Relaxed point defects in CoSi (P213)

Each is one defect in a periodic cell, named by the atoms that it adds and removes. Nearby atoms may have rearranged, and its site needn't be the most stable one. Unless it was free, the lattice is the bulk crystal's, which may come from another functional.

One interstitial P atom (Co32PSi32), relaxed in r2SCAN with the lattice free:
65
Lattice="-8.7987 0.032 0.0036 -0.0035 -0.0101 8.8642 8.7635 8.847 8.8504" pbc="T T T"
Co 0.438 0.45 0.461
Si -7.039 1.805 1.823
Si -2.59 1.806 1.796
Si -0.436 0.409 2.628
Si -4.791 0.519 2.679
Co -1.716 1.725 3.988
Co -6.149 1.772 4.025
Si 0.41 2.613 4.005
Si -3.84 2.451 4.17
Si -1.761 4.013 4.849
Co -3.933 0.385 4.934
Co -8.355 0.464 4.9
Si 2.461 3.939 4.985
Co -3.91 4.896 5.03
Si -7.035 1.769 6.247
Co -4.865 2.625 6.208
Co -0.451 2.637 6.177
Si 1.764 6.224 6.231
Si -2.614 6.253 6.244
Si -2.581 1.745 6.263
Si -4.815 0.384 7.075
Si -0.414 0.374 7.059
Co -2.617 3.91 7.065
Co 1.686 3.958 7.098
Si -0.447 4.835 7.051
Si 3.955 4.803 7.051
Co -6.174 1.728 8.382
Co -1.739 1.717 8.404
Si -3.981 2.587 8.409
Si 0.366 2.582 8.427
Co -1.775 6.2 8.386
Si 0.36 7.055 8.441
Si 4.804 7.077 8.419
Co 2.667 6.154 8.485
Si 2.495 3.815 9.146
Co -3.834 4.811 9.1
Si -1.753 3.986 9.244
Co -3.92 0.492 9.322
Co 0.421 4.873 9.319
Si 6.962 8.424 9.256
Si 2.538 8.5 9.251
Si 3.545 5.346 10.517
Co -4.865 2.666 10.613
Co -0.454 2.664 10.625
Si 6.114 6.194 10.638
Co -0.558 7.135 10.613
Co 3.903 7.382 10.574
Si 1.539 6.418 10.678
Co -2.677 3.933 11.549
Co 1.767 3.977 11.487
Si -0.453 4.833 11.486
Co 6.097 8.389 11.534
Co 1.676 8.467 11.57
P 3.942 4.205 12.158
Co -1.79 6.177 12.807
Co 2.62 6.184 12.781
Si 4.779 7.036 12.883
Si 0.359 7.068 12.893
Co 0.426 4.884 13.734
Si 2.568 8.424 13.706
Si 6.988 8.388 13.696
Co -0.479 7.085 15.048
Co 3.882 7.074 15.051
Co 6.117 8.368 15.947
Co 1.697 8.363 15.976
